Relaxed structures from a DFT study of Si on Zr's site in HfZrO4 (P21)

They can include metastable forms and reference structures, such as a clean host or a free molecule. Learned potentials proposed many of the starting structures, and made any amorphous part.

A periodic cell (Hf16O64SiZr15, charge +2), relaxed in HSE06:
96
Lattice="-0.0046 0 10.5321 10.0993 0 5.2652 -0.0023 10.1551 5.266" pbc="T T T"
O 2.19 1.228 1.82
Si 1.321 2.428 2.644
O 2.574 3.252 3.385
O 0.304 1.514 3.643
O 5.166 1.254 3.815
O 0.179 6.37 3.867
O 2.837 0.736 4.514
O 7.805 0.749 4.459
O 2.81 5.863 4.551
Hf 3.81 2.502 5.118
Hf 1.171 5.083 5.486
O 7.316 3.34 6.02
O 2.233 3.334 6.135
O 2.303 8.571 6.103
O 9.774 1.139 6.352
O 4.845 1.268 6.452
O 4.866 6.338 6.487
O 4.853 3.795 6.733
O 7.21 0.747 7.154
O 2.21 0.762 7.172
O 7.214 5.767 7.212
O 2.227 5.907 7.181
Zr 1.063 2.462 7.686
Zr 6.24 2.549 7.718
Zr 1.193 7.636 7.764
Zr 6.275 7.575 7.765
Zr 8.94 0.06 7.993
Zr 3.855 10.126 8.043
Zr 8.963 5.015 8.139
Zr 3.906 5.165 8.063
O 7.916 3.244 8.603
O 7.93 8.347 8.643
O 2.831 8.431 8.67
O 2.663 3.378 8.842
O 5.278 1.241 9.106
O 0.125 1.254 9.063
O 5.215 6.352 9.136
O 0.184 6.379 9.164
O 5.189 3.795 9.329
O 5.201 8.891 9.333
O 0.173 8.974 9.323
O -0.002 3.855 9.49
O 10.065 3.957 9.595
O 2.878 0.744 9.788
O 7.995 0.722 9.775
O 7.869 5.842 9.799
O 2.809 5.915 9.773
O 2.338 3.385 10.246
Hf 4.092 2.356 10.411
Hf 8.863 2.547 10.39
Hf 3.873 7.611 10.396
Hf 8.93 7.601 10.392
Hf 1.157 0.041 10.692
Hf 1.156 5.138 10.69
Hf 6.221 5.07 10.707
Hf 1.233 10.101 10.703
Hf 6.2 10.122 10.71
O 7.163 3.265 11.232
O 2.216 8.377 11.293
O 7.255 8.364 11.263
O 9.965 1.241 11.648
O 4.948 1.149 11.744
O 4.853 6.306 11.751
O 9.916 6.332 11.776
O 4.753 3.714 11.996
O 4.882 8.855 11.978
O 9.967 8.858 11.97
O 9.868 3.76 12.086
O 0.486 3.57 12.253
O 7.303 0.766 12.393
O 2.216 5.831 12.398
O 7.213 5.788 12.445
Zr 6.212 2.507 13.033
Zr 1.191 7.588 13.046
Zr 6.255 7.593 13.032
Zr 3.863 10.117 13.332
Zr 3.833 5.096 13.361
Zr 8.877 5.083 13.393
O 7.809 3.304 13.905
O 2.849 8.353 13.925
O 7.919 8.371 13.896
O 5.199 6.333 14.396
O 5.096 3.791 14.638
O 0.189 8.898 14.633
O 5.23 8.867 14.625
O 7.847 5.889 15.078
Hf 8.838 2.427 15.605
Hf 8.935 7.625 15.624
Hf 3.867 7.634 15.667
Hf 6.22 5.074 15.987
Hf 6.335 10.073 15.957
O 7.3 8.356 16.56
O 9.847 6.228 17.035
O 9.944 8.823 17.23
O 4.932 8.842 17.254
Zr 8.893 10.086 18.569

A periodic cell (Hf16O64SiZr15, charge +1, net moment 1 μB), relaxed in HSE06:
96
Lattice="-0.0046 0 10.5321 10.0993 0 5.2652 -0.0023 10.1551 5.266" pbc="T T T"
O 2.125 0.804 1.934
Si 1.117 2.277 2.164
O 2.373 3.171 3.072
O 0.229 1.551 3.543
O 5.222 1.255 3.821
O 0.183 6.397 3.85
O 2.882 0.732 4.536
O 7.909 0.735 4.516
O 2.843 5.812 4.53
Hf 3.891 2.449 5.173
Hf 1.166 5.105 5.469
O 2.21 3.289 5.895
O 7.266 3.321 5.99
O 2.229 8.393 6.002
O 10.046 1.332 6.371
O 4.899 1.248 6.462
O 4.857 6.331 6.466
O 4.867 3.784 6.719
O 7.293 0.78 7.125
O 2.243 0.757 7.16
O 2.182 5.837 7.213
O 7.21 5.787 7.183
Zr 1.196 2.519 7.736
Zr 1.16 7.638 7.741
Zr 6.253 7.581 7.745
Zr 6.241 2.552 7.75
Zr 8.96 0.073 8.025
Zr 3.847 10.138 8.039
Zr 8.956 5.028 8.109
Zr 3.846 5.077 8.091
O 7.865 3.282 8.636
O 2.855 8.343 8.627
O 7.911 8.388 8.611
O 2.82 3.283 8.674
O 0.152 1.271 9.027
O 5.246 1.26 9.111
O 5.189 6.343 9.117
O 0.184 6.375 9.14
O 5.216 8.876 9.335
O 0.197 8.982 9.308
O 5.218 3.802 9.352
O 0.11 3.81 9.477
O 10.027 4.013 9.607
O 2.869 0.737 9.804
O 7.966 0.728 9.781
O 7.845 5.904 9.793
O 2.839 5.772 9.875
Hf 8.924 7.625 10.348
Hf 3.901 2.508 10.368
Hf 8.908 2.555 10.371
Hf 3.869 7.595 10.37
Hf 6.238 5.085 10.697
Hf 1.244 10.134 10.692
Hf 6.241 10.114 10.681
Hf 1.172 5.016 10.795
O 7.236 3.31 11.257
O 2.217 8.386 11.259
O 7.254 8.366 11.251
O 2.166 3.103 11.378
O 9.98 1.258 11.628
O 4.874 1.243 11.72
O 4.869 6.34 11.754
O 9.896 6.374 11.755
O 9.93 8.929 11.923
O 4.813 3.792 11.971
O 4.898 8.874 11.965
O 9.963 3.801 12.113
O 0.028 3.672 12.236
O 7.265 0.787 12.405
O 2.206 5.853 12.445
O 7.232 5.805 12.454
Zr 6.203 2.542 12.989
Zr 1.18 7.613 13.01
Zr 6.28 7.617 13.018
Zr 3.869 5.145 13.308
Zr 3.892 10.124 13.334
Zr 8.911 5.096 13.373
O 7.833 3.311 13.916
O 2.863 8.353 13.898
O 7.951 8.374 13.878
O 5.224 6.341 14.376
O 5.026 3.787 14.599
O 0.185 8.902 14.565
O 5.247 8.872 14.608
O 7.863 5.872 15.086
Hf 8.853 2.497 15.602
Hf 3.883 7.602 15.641
Hf 8.939 7.625 15.62
Hf 1.205 10.119 15.904
Hf 6.209 5.07 15.982
Hf 6.266 10.134 15.96
O 7.276 8.378 16.526
O 9.893 6.273 17.006
O 4.896 8.872 17.226
O 9.938 8.859 17.198
Zr 8.914 10.141 18.536

A periodic cell (Hf16O64SiZr15), relaxed in HSE06:
96
Lattice="-0.0046 0 10.5321 10.0993 0 5.2652 -0.0023 10.1551 5.266" pbc="T T T"
O 2.154 0.886 1.936
Si 1.369 2.435 2.312
O 2.594 3.173 3.293
O 0.302 1.573 3.572
O 5.202 1.241 3.783
O 0.18 6.396 3.845
O 2.886 0.684 4.538
O 7.853 0.721 4.468
O 2.838 5.817 4.56
Hf 3.787 2.491 5.061
Hf 1.173 5.089 5.491
O 2.2 3.298 6.003
O 7.303 3.344 5.998
O 2.241 8.449 6.014
O 4.857 1.266 6.427
O 9.951 1.299 6.363
O 4.858 6.341 6.46
O 4.871 3.803 6.698
O 7.272 0.776 7.103
O 2.211 0.732 7.164
O 7.215 5.785 7.183
O 2.185 5.857 7.218
Zr 6.225 2.548 7.719
Zr 1.159 7.643 7.738
Zr 6.257 7.572 7.734
Zr 1.206 2.509 7.756
Zr 8.997 0.129 7.996
Zr 3.85 10.123 8.021
Zr 8.96 5.014 8.118
Zr 3.847 5.073 8.076
O 7.873 3.257 8.615
O 2.856 8.335 8.619
O 7.92 8.368 8.592
O 2.824 3.293 8.669
O 0.128 1.26 9.026
O 5.244 1.25 9.081
O 5.185 6.338 9.105
O 0.173 6.38 9.122
O 5.219 3.796 9.338
O 5.214 8.862 9.323
O 0.193 8.99 9.29
O 0.072 3.805 9.527
O 9.992 4.029 9.665
O 7.976 0.729 9.752
O 2.848 0.75 9.784
O 7.842 5.902 9.79
O 2.84 5.765 9.876
Hf 8.916 7.625 10.347
Hf 3.883 2.51 10.367
Hf 8.9 2.541 10.374
Hf 3.863 7.581 10.373
Hf 1.173 0.016 10.659
Hf 6.231 5.081 10.691
Hf 1.232 10.135 10.682
Hf 6.197 10.123 10.68
Hf 1.198 4.977 10.814
O 7.238 3.309 11.246
O 2.204 8.37 11.246
O 7.239 8.364 11.234
O 2.18 3.123 11.322
O 9.963 1.246 11.636
O 4.879 1.229 11.689
O 4.868 6.325 11.739
O 9.899 6.368 11.748
O 9.933 8.925 11.925
O 4.833 3.781 11.961
O 4.887 8.87 11.959
O 9.967 3.796 12.157
O 7.27 0.776 12.372
O 0.197 3.711 12.392
O 7.235 5.8 12.447
O 2.212 5.852 12.461
Zr 6.205 2.526 12.977
Zr 1.18 7.607 13.011
Zr 6.276 7.602 13.013
Zr 3.83 5.061 13.331
Zr 3.879 10.132 13.315
Zr 8.903 5.086 13.382
O 7.831 3.294 13.895
O 2.857 8.35 13.89
O 7.944 8.375 13.86
O 5.201 6.324 14.367
O 5.104 3.776 14.601
O 0.182 8.91 14.575
O 5.237 8.865 14.596
O 7.852 5.882 15.076
Hf 8.824 2.438 15.589
Hf 3.867 7.607 15.63
Hf 8.935 7.624 15.599
Hf 6.272 10.131 15.929
Hf 6.206 5.076 15.975
O 7.277 8.377 16.513
O 9.888 6.249 16.997
O 9.934 8.844 17.188
O 4.909 8.872 17.215
Zr 8.906 10.124 18.522

A periodic cell (Hf16O64SiZr15, charge -1, net moment 1 μB), relaxed in HSE06:
96
Lattice="-0.0046 0 10.5321 10.0993 0 5.2652 -0.0023 10.1551 5.266" pbc="T T T"
O 2.236 0.845 1.941
Si 1.73 2.43 2.265
O 2.898 3.124 3.257
O 5.254 1.26 3.856
O 0.189 6.395 3.853
O 0.177 1.248 3.965
O 0.025 3.943 4.196
O 2.901 0.681 4.577
O 7.906 0.715 4.556
O 2.86 5.78 4.554
Hf 3.861 2.502 5.112
Hf 1.149 0.042 5.429
Hf 1.147 5.084 5.436
O 7.165 3.217 5.941
O 2.183 3.266 5.954
O 2.213 8.398 6.005
O 9.893 1.238 6.449
O 4.852 1.253 6.478
O 4.862 6.334 6.471
O 4.842 3.8 6.695
O 2.172 0.727 7.194
O 7.227 0.714 7.201
O 2.173 5.811 7.201
O 7.214 5.764 7.193
Zr 6.236 2.532 7.724
Zr 1.173 2.555 7.75
Zr 1.179 7.619 7.743
Zr 6.262 7.576 7.748
Zr 8.99 0.082 8.081
Zr 8.961 5.027 8.068
Zr 3.85 5.077 8.08
Zr 3.928 10.124 8.106
O 7.904 3.242 8.598
O 2.877 3.257 8.645
O 2.881 8.332 8.614
O 7.932 8.35 8.6
O 0.18 1.289 9.134
O 5.206 1.264 9.117
O 0.164 6.344 9.132
O 5.201 6.341 9.118
O 0.222 3.804 9.305
O 5.248 3.805 9.327
O 0.21 8.877 9.316
O 5.242 8.872 9.352
O 2.846 0.735 9.833
O 7.879 0.742 9.817
O 2.839 5.788 9.847
O 7.866 5.874 9.814
Hf 3.915 2.515 10.337
Hf 8.953 2.539 10.351
Hf 3.853 7.6 10.38
Hf 8.917 7.622 10.354
Hf 1.133 0.019 10.699
Hf 1.104 5.077 10.738
Hf 6.238 5.08 10.701
Hf 6.249 10.15 10.725
O 7.239 8.343 11.247
O 2.19 8.351 11.25
O 2.165 3.187 11.316
O 7.245 3.295 11.256
O 4.87 1.256 11.741
O 4.854 6.337 11.748
O 9.898 6.361 11.747
O 9.895 1.302 11.797
O 4.854 3.799 11.938
O 9.938 3.824 12.002
O 4.875 8.874 11.977
O 9.941 8.893 11.96
O 7.217 0.732 12.457
O 2.161 5.778 12.464
O 7.216 5.795 12.467
Zr 6.24 2.548 12.999
Zr 1.165 7.647 12.99
Zr 6.254 7.624 13.02
Zr 8.91 0.036 13.344
Zr 3.867 5.095 13.317
Zr 8.911 5.074 13.342
Zr 3.844 10.14 13.334
O 7.911 3.275 13.898
O 2.871 8.32 13.89
O 7.929 8.358 13.879
O 5.218 6.347 14.38
O 5.179 3.807 14.588
O 0.184 8.916 14.589
O 5.223 8.879 14.619
O 7.887 5.833 15.096
Hf 3.861 7.601 15.644
Hf 8.918 7.638 15.617
Hf 8.946 2.556 15.677
Hf 6.22 5.053 15.975
Hf 6.24 10.139 15.974
O 7.24 8.345 16.516
O 9.723 3.945 17.04
O 9.932 6.422 17.014
O 4.888 8.863 17.245
O 9.911 8.931 17.202

A periodic cell (Hf16O64SiZr15, charge -2), relaxed in HSE06:
96
Lattice="-0.0046 0 10.5321 10.0993 0 5.2652 -0.0023 10.1551 5.266" pbc="T T T"
O 2.255 0.858 1.893
Si 1.669 2.546 2.34
Zr 3.881 -0.001 2.822
O 5.248 1.258 3.851
O 0.203 6.391 3.854
O 0.1 1.179 4.031
O 7.881 0.711 4.537
O 2.88 0.703 4.567
O 2.87 5.772 4.56
Hf 3.88 2.522 5.091
Hf 1.14 0.036 5.435
Hf 1.152 5.078 5.444
O 7.147 3.192 5.939
O 2.18 3.256 5.925
O 2.208 8.379 6.003
O 9.809 1.185 6.428
O 4.839 1.251 6.468
O 4.868 6.338 6.474
O 4.842 3.805 6.688
O 2.166 0.717 7.191
O 7.198 0.692 7.205
O 2.177 5.802 7.201
O 7.222 5.765 7.206
Zr 6.229 2.52 7.723
Zr 1.183 2.549 7.759
Zr 1.18 7.609 7.752
Zr 6.258 7.587 7.752
Zr 8.971 0.065 8.084
Zr 8.967 5.009 8.069
Zr 3.859 5.077 8.078
O 7.9 3.227 8.587
O 2.901 3.255 8.609
O 2.877 8.344 8.613
O 7.934 8.348 8.6
O 0.184 1.286 9.147
O 5.192 1.26 9.106
O 0.163 6.327 9.132
O 5.206 6.343 9.117
O 0.248 3.792 9.297
O 5.253 3.808 9.327
O 0.215 8.844 9.323
O 5.24 8.869 9.349
O 10.05 3.97 9.531
O 2.836 0.744 9.814
O 7.821 0.748 9.806
O 2.837 5.81 9.83
O 7.867 5.885 9.81
Hf 3.904 2.526 10.349
Hf 8.937 2.515 10.369
Hf 3.853 7.604 10.374
Hf 8.926 7.619 10.354
Hf 1.14 0.036 10.74
Hf 1.122 5.056 10.746
Hf 6.247 5.082 10.7
Hf 6.236 10.148 10.719
O 7.246 8.344 11.247
O 2.222 3.259 11.265
O 7.256 3.301 11.262
O 2.195 8.353 11.252
O 4.881 1.271 11.734
O 4.87 6.344 11.736
O 9.899 6.351 11.748
O 9.888 1.3 11.827
O 4.896 3.816 11.927
O 9.956 3.817 12.027
O 4.873 8.871 11.974
O 9.947 8.872 11.975
O 7.219 0.729 12.452
O 2.185 5.792 12.47
O 7.227 5.799 12.469
Zr 6.241 2.549 13.004
Zr 1.167 7.648 12.994
Zr 6.255 7.623 13.017
Zr 3.886 5.081 13.318
Zr 8.922 5.063 13.344
Zr 3.841 10.145 13.334
Zr 8.912 0.037 13.357
O 3.065 3.135 13.75
O 7.93 3.264 13.891
O 2.875 8.319 13.893
O 7.928 8.348 13.886
O 5.227 6.353 14.383
O 5.256 3.819 14.595
O 0.187 8.917 14.599
O 5.22 8.877 14.616
O 7.892 5.828 15.1
Hf 3.86 7.598 15.643
Hf 8.922 7.621 15.626
Hf 8.941 2.549 15.671
Hf 6.234 5.055 15.987
Hf 6.22 10.137 15.977
O 7.236 8.338 16.517
O 9.638 3.991 16.964
O 9.952 6.428 17.023
O 4.875 8.869 17.246
O 9.907 8.931 17.205

A periodic cell (Hf16O64SiZr15, charge +2), relaxed in DD-RSH-CAM:
96
Lattice="-0.0046 0 10.5321 10.0993 0 5.2652 -0.0023 10.1551 5.266" pbc="T T T"
O 2.195 1.244 1.812
Si 1.329 2.425 2.643
O 2.561 3.252 3.39
O 0.292 1.527 3.612
O 5.148 1.251 3.791
O 0.163 6.375 3.854
O 2.83 0.739 4.506
O 2.793 5.875 4.534
Hf 3.806 2.486 5.12
Hf 1.177 5.075 5.489
O 7.328 3.347 6.031
O 2.248 3.348 6.143
O 2.322 8.593 6.121
O 9.77 1.121 6.327
O 4.858 1.259 6.437
O 4.877 6.327 6.475
O 4.876 3.792 6.752
O 7.228 0.766 7.138
O 2.233 0.772 7.156
O 7.23 5.784 7.198
O 2.253 5.935 7.16
Zr 1.076 2.435 7.681
Zr 6.246 2.539 7.721
Zr 1.2 7.628 7.773
Zr 6.281 7.562 7.77
Zr 8.942 0.059 7.988
Zr 3.853 10.113 8.039
Zr 8.961 5.015 8.14
Zr 3.906 5.156 8.055
O 7.896 3.267 8.619
O 2.808 8.45 8.69
O 7.911 8.362 8.66
O 2.649 3.398 8.83
O 0.101 1.25 9.038
O 5.259 1.237 9.09
O 5.203 6.346 9.118
O 0.172 6.374 9.155
O 5.178 3.789 9.345
O 0.159 8.974 9.341
O 5.183 8.886 9.353
O 10.04 3.974 9.615
O 7.98 0.743 9.755
O 2.856 0.762 9.77
O 2.792 5.931 9.755
O 7.856 5.859 9.785
O 2.351 3.403 10.23
Hf 4.083 2.343 10.407
Hf 8.862 2.542 10.391
Hf 3.87 7.595 10.4
Hf 8.927 7.592 10.4
Hf 1.156 0.03 10.687
Hf 1.153 5.133 10.687
Hf 6.228 5.06 10.702
Hf 1.248 10.079 10.704
Hf 6.203 10.108 10.711
O 7.182 3.282 11.249
O 2.239 8.382 11.316
O 7.271 8.378 11.282
O 9.991 1.238 11.621
O 4.957 1.136 11.727
O 4.867 6.292 11.736
O 9.932 6.327 11.767
O 4.762 3.697 12.01
O 4.9 8.845 12.003
O 9.985 8.852 11.992
O 9.888 3.753 12.11
O 0.499 3.569 12.27
O 7.324 0.786 12.372
O 2.227 5.835 12.389
O 7.236 5.807 12.432
Zr 6.215 2.489 13.03
Zr 6.265 7.579 13.041
Zr 1.199 7.575 13.054
Zr 3.861 10.103 13.333
Zr 3.832 5.083 13.359
Zr 8.873 5.069 13.395
O 7.781 3.327 13.918
O 2.832 8.369 13.945
O 7.896 8.397 13.918
O 5.183 6.329 14.38
O 5.217 8.861 14.647
O 5.074 3.79 14.652
O 0.174 8.896 14.651
O 10.073 3.857 14.784
O 7.773 0.761 14.967
O 7.83 5.908 15.064
Hf 8.821 2.413 15.597
Hf 8.932 7.62 15.628
Hf 3.861 7.624 15.676
Hf 6.224 5.06 15.984
Hf 6.341 10.063 15.952
O 7.325 8.379 16.583
O 9.857 6.226 17.027
O 4.95 8.829 17.275
O 9.963 8.818 17.25
Zr 8.884 10.07 18.564

A periodic cell (Hf16O64SiZr15, charge +1, net moment 1 μB), relaxed in DD-RSH-CAM:
96
Lattice="-0.0046 0 10.5321 10.0993 0 5.2652 -0.0023 10.1551 5.266" pbc="T T T"
O 2.133 0.825 1.915
Si 1.102 2.268 2.131
O 2.329 3.162 3.09
O 0.199 1.56 3.492
O 5.204 1.256 3.807
O 0.167 6.394 3.832
O 2.872 0.74 4.527
O 2.832 5.832 4.519
Hf 3.892 2.433 5.191
Hf 1.174 5.096 5.473
O 2.227 3.305 5.904
O 7.278 3.33 6.006
O 2.249 8.413 6.023
O 10.071 1.337 6.334
O 4.878 6.323 6.45
O 4.923 1.235 6.454
O 4.886 3.771 6.746
O 2.275 0.78 7.141
O 7.323 0.802 7.106
O 7.234 5.809 7.169
O 2.206 5.864 7.201
Zr 1.202 2.499 7.731
Zr 1.163 7.632 7.746
Zr 6.259 7.571 7.748
Zr 6.247 2.534 7.763
Zr 8.96 0.068 8.025
Zr 3.836 10.133 8.041
Zr 8.957 5.02 8.107
Zr 3.842 5.062 8.091
O 7.889 8.406 8.629
O 2.801 3.3 8.671
O 7.84 3.313 8.65
O 2.831 8.369 8.651
O 0.129 1.267 8.99
O 5.233 1.245 9.093
O 5.177 6.335 9.097
O 0.156 6.387 9.111
O 0.184 8.984 9.329
O 5.191 3.795 9.38
O 5.198 8.872 9.357
O 0.077 3.821 9.49
O 10.011 4.02 9.618
O 2.852 0.749 9.784
O 7.941 0.756 9.757
O 7.831 5.915 9.781
O 2.825 5.781 9.862
Hf 8.92 7.61 10.349
Hf 3.871 2.494 10.375
Hf 8.902 2.546 10.36
Hf 3.869 7.575 10.371
Hf 6.244 5.069 10.694
Hf 1.265 10.107 10.701
Hf 6.251 10.098 10.679
Hf 1.185 4.982 10.798
O 7.254 3.322 11.273
O 2.245 8.388 11.286
O 7.276 8.383 11.269
O 2.143 3.1 11.354
O 10.004 1.252 11.592
O 4.878 1.24 11.707
O 4.883 6.327 11.745
O 9.916 6.374 11.738
O 9.95 8.929 11.943
O 4.819 3.781 12.003
O 4.923 8.863 11.992
O 9.986 3.801 12.129
O 0.028 3.658 12.242
O 7.282 0.807 12.388
O 7.253 5.826 12.441
O 2.224 5.854 12.439
Zr 6.205 2.526 12.99
Zr 1.19 7.596 13.021
Zr 6.296 7.608 13.026
Zr 3.885 5.153 13.315
Zr 3.892 10.11 13.335
Zr 8.912 5.087 13.371
O 7.803 3.336 13.93
O 2.848 8.369 13.918
O 7.935 8.401 13.895
O 5.216 6.343 14.361
O 5.001 3.794 14.627
O 0.168 8.896 14.584
O 5.231 8.868 14.632
O 7.882 0.749 15.021
O 7.849 5.891 15.072
Hf 8.841 2.488 15.595
Hf 8.936 7.617 15.626
Hf 3.878 7.595 15.653
Hf 1.213 10.103 15.898
Hf 6.224 5.059 15.985
Hf 6.269 10.128 15.961
O 7.297 8.402 16.547
O 9.918 6.26 16.994
O 9.959 8.842 17.221
O 4.913 8.866 17.251
Zr 8.906 10.123 18.528

A periodic cell (Hf16O64SiZr15), relaxed in DD-RSH-CAM:
96
Lattice="-0.0046 0 10.5321 10.0993 0 5.2652 -0.0023 10.1551 5.266" pbc="T T T"
O 2.162 0.911 1.927
Si 1.387 2.44 2.331
O 2.59 3.181 3.304
O 0.29 1.583 3.541
O 5.177 1.233 3.755
O 0.162 6.397 3.822
O 2.877 0.683 4.529
O 2.819 5.83 4.547
Hf 3.786 2.47 5.064
Hf 1.176 5.078 5.498
O 2.225 3.312 6.017
O 7.317 3.352 6.011
O 2.262 8.475 6.034
O 9.939 1.277 6.33
O 4.875 1.261 6.405
O 4.878 6.338 6.439
O 4.895 3.798 6.731
O 2.238 0.75 7.147
O 7.295 0.801 7.081
O 7.237 5.807 7.167
O 2.211 5.885 7.202
Zr 6.231 2.534 7.722
Zr 1.158 7.634 7.74
Zr 6.261 7.558 7.737
Zr 1.216 2.489 7.754
Zr 9 0.134 7.986
Zr 3.836 10.108 8.013
Zr 8.964 5.007 8.115
Zr 3.844 5.056 8.076
O 7.854 3.283 8.625
O 2.828 8.357 8.638
O 7.901 8.386 8.604
O 2.8 3.312 8.685
O 0.105 1.26 8.999
O 5.23 1.237 9.06
O 5.171 6.327 9.082
O 0.143 6.392 9.092
O 5.191 8.858 9.344
O 0.174 8.997 9.308
O 5.198 3.789 9.364
O 0.039 3.818 9.566
O 7.957 0.754 9.725
O 9.963 4.043 9.687
O 2.826 0.769 9.769
O 7.826 5.913 9.771
O 2.821 5.781 9.859
Hf 8.911 7.611 10.347
Hf 3.877 2.495 10.371
Hf 8.894 2.529 10.365
Hf 3.86 7.561 10.373
Hf 1.171 0.006 10.659
Hf 6.238 5.066 10.69
Hf 1.243 10.109 10.687
Hf 6.2 10.106 10.677
Hf 1.207 4.957 10.827
O 7.255 8.376 11.246
O 2.197 3.143 11.343
O 7.259 3.318 11.261
O 2.226 8.374 11.27
O 9.987 1.247 11.605
O 4.895 1.222 11.666
O 4.889 6.317 11.716
O 9.921 6.371 11.726
O 9.949 8.921 11.947
O 4.849 3.768 11.987
O 4.904 8.861 11.985
O 9.997 3.798 12.185
O 7.291 0.797 12.347
O 0.224 3.697 12.417
O 7.261 5.821 12.431
O 2.233 5.859 12.457
Zr 6.209 2.509 12.978
Zr 1.184 7.591 13.017
Zr 6.285 7.59 13.021
Zr 3.833 5.048 13.337
Zr 3.879 10.117 13.314
Zr 8.902 5.075 13.385
O 7.806 3.315 13.905
O 2.835 8.37 13.908
O 7.921 8.403 13.875
O 5.186 6.318 14.346
O 5.082 3.774 14.628
O 0.162 8.911 14.593
O 5.217 8.858 14.619
O 7.817 0.733 14.965
O 7.831 5.9 15.06
Hf 8.812 2.42 15.582
Hf 3.861 7.595 15.637
Hf 8.931 7.614 15.597
Hf 6.277 10.116 15.925
Hf 6.212 5.062 15.976
O 7.297 8.396 16.527
O 9.908 6.24 16.982
O 9.951 8.833 17.206
O 4.925 8.861 17.236
Zr 8.898 10.11 18.513

A periodic cell (Hf16O64SiZr15, charge -1, net moment 1 μB), relaxed in DD-RSH-CAM:
96
Lattice="-0.0046 0 10.5321 10.0993 0 5.2652 -0.0023 10.1551 5.266" pbc="T T T"
O 2.272 0.884 1.926
Si 1.808 2.459 2.244
O 2.915 3.148 3.253
O 5.237 1.255 3.834
O 0.166 6.385 3.825
O 0.131 1.204 3.988
O 7.881 0.74 4.535
O 2.843 5.795 4.534
O 2.881 0.701 4.569
Hf 3.861 2.49 5.116
Hf 1.143 0.03 5.431
Hf 1.151 5.068 5.438
O 7.176 3.227 5.958
O 2.2 3.281 5.961
O 2.231 8.418 6.024
O 9.876 1.204 6.425
O 4.882 6.328 6.448
O 4.869 1.249 6.455
O 4.857 3.791 6.717
O 7.24 0.733 7.186
O 2.191 0.752 7.181
O 2.199 5.836 7.183
O 7.241 5.786 7.18
Zr 6.239 2.517 7.727
Zr 1.176 2.544 7.762
Zr 1.18 7.606 7.75
Zr 6.27 7.563 7.754
Zr 8.984 0.069 8.08
Zr 8.957 5.005 8.066
Zr 3.849 5.067 8.074
Zr 3.922 10.111 8.108
O 7.885 3.262 8.61
O 2.86 8.354 8.628
O 7.909 8.373 8.618
O 2.863 3.279 8.652
O 0.169 1.276 9.122
O 5.181 1.255 9.089
O 0.149 6.322 9.109
O 5.186 6.336 9.094
O 0.213 3.788 9.318
O 5.238 3.799 9.344
O 0.195 8.851 9.334
O 5.215 8.874 9.376
O 10.091 3.941 9.49
O 2.824 0.753 9.819
O 7.836 0.765 9.798
O 2.819 5.811 9.826
O 7.843 5.89 9.797
Hf 3.922 2.497 10.324
Hf 8.939 2.514 10.359
Hf 3.844 7.588 10.379
Hf 8.91 7.604 10.354
Hf 1.13 0.005 10.7
Hf 1.102 5.072 10.726
Hf 6.241 5.067 10.7
Hf 6.254 10.139 10.723
O 2.196 3.214 11.321
O 7.264 3.312 11.274
O 2.209 8.368 11.268
O 7.257 8.361 11.263
O 4.893 1.252 11.717
O 4.869 6.33 11.729
O 9.917 6.353 11.724
O 9.907 1.3 11.799
O 4.872 3.793 11.958
O 9.96 3.818 12.026
O 4.891 8.866 12.005
O 9.96 8.879 11.988
O 7.238 0.755 12.446
O 2.182 5.795 12.447
O 7.237 5.82 12.451
Zr 6.245 2.536 13.004
Zr 1.164 7.632 12.992
Zr 6.259 7.618 13.024
Zr 8.906 0.027 13.344
Zr 3.877 5.097 13.31
Zr 8.906 5.058 13.336
Zr 3.834 10.126 13.328
O 7.893 3.298 13.91
O 2.846 8.341 13.906
O 7.908 8.38 13.893
O 5.207 6.345 14.357
O 5.169 3.809 14.61
O 0.164 8.909 14.615
O 5.2 8.874 14.645
O 7.873 5.845 15.081
Hf 3.852 7.588 15.648
Hf 8.911 7.621 15.617
Hf 8.944 2.546 15.683
Hf 6.227 5.038 15.975
Hf 6.24 10.122 15.976
O 7.259 8.361 16.532
O 9.722 3.946 17.038
O 9.96 6.425 16.985
O 9.928 8.927 17.23
O 4.906 8.854 17.276
